Relaxed point defects in MgGeN2 (Pna21)

Each is one defect in a periodic cell, named by the atoms that it adds and removes. Nearby atoms may have rearranged, and its site needn't be the most stable one. Unless it was free, the lattice is the bulk crystal's, which may come from another functional.

One N vacancy (Ge16Mg16N31, net moment 1 μB), relaxed in r2SCAN:
63
Lattice="-5.4975 -6.6064 5.1707 5.4975 -6.6064 5.1707 5.4975 6.6064 5.1707" pbc="T T T"
Mg 2.298 -2.499 2.583
Mg -0.479 -0.811 2.594
Ge 2.307 0.774 2.567
N -0.324 -4 4.484
N 2.422 0.693 4.466
N 2.195 -2.351 4.678
N 4.952 -0.956 4.699
N -0.548 -0.93 4.672
N 4.961 5.686 4.732
Mg 3.216 2.479 5.144
Mg 0.461 -5.795 5.168
Mg -2.267 -4.115 5.186
Mg 3.2 -4.112 5.187
Ge 0.407 -2.462 5.208
Ge 3.153 -0.833 5.204
N -2.338 -7.368 7.064
N 3.081 -7.29 7.076
N 0.303 -2.583 7.066
N 5.812 -2.649 7.069
N 3.081 -0.702 7.067
N 5.83 4.021 7.079
N 0.532 -5.666 7.27
N -2.195 -4.269 7.272
N 3.191 -4.205 7.282
N 6.05 0.952 7.271
N 3.31 2.353 7.259
Mg 5.036 -0.842 7.74
Mg 2.294 -9.097 7.751
Mg -0.434 -7.437 7.776
Ge 2.315 -5.757 7.798
Ge 5.039 -4.231 7.756
Ge -0.412 -4.136 7.792
Mg 2.248 -2.455 7.766
Mg 7.764 -2.521 7.754
Mg -0.484 -0.814 7.771
Ge 2.361 0.833 7.795
Ge 7.841 0.827 7.794
Ge 5.097 2.474 7.798
N 5.167 -4.02 9.645
N -0.336 -10.612 9.655
N 2.406 -5.905 9.657
N -0.324 -3.993 9.655
N 2.445 0.702 9.663
N 7.917 0.708 9.654
N 4.962 -0.961 9.83
N 2.201 -8.963 9.852
N 2.195 -2.346 9.855
N 7.708 -2.35 9.855
Mg 0.494 -12.375 10.271
Mg 0.459 -5.786 10.346
Mg 3.216 -4.119 10.322
Ge 0.409 -9.084 10.392
Ge 3.148 -7.434 10.379
Mg 5.978 -5.78 10.364
Ge 0.414 -2.467 10.391
Ge 5.909 -2.484 10.363
Ge 3.184 -0.848 10.384
Ge 8.645 -0.822 10.389
N 3.067 -7.323 12.242
N 5.848 -2.612 12.23
N 3.306 -4.265 12.43
N 6.056 -5.664 12.468
Ge 5.093 -4.133 12.959
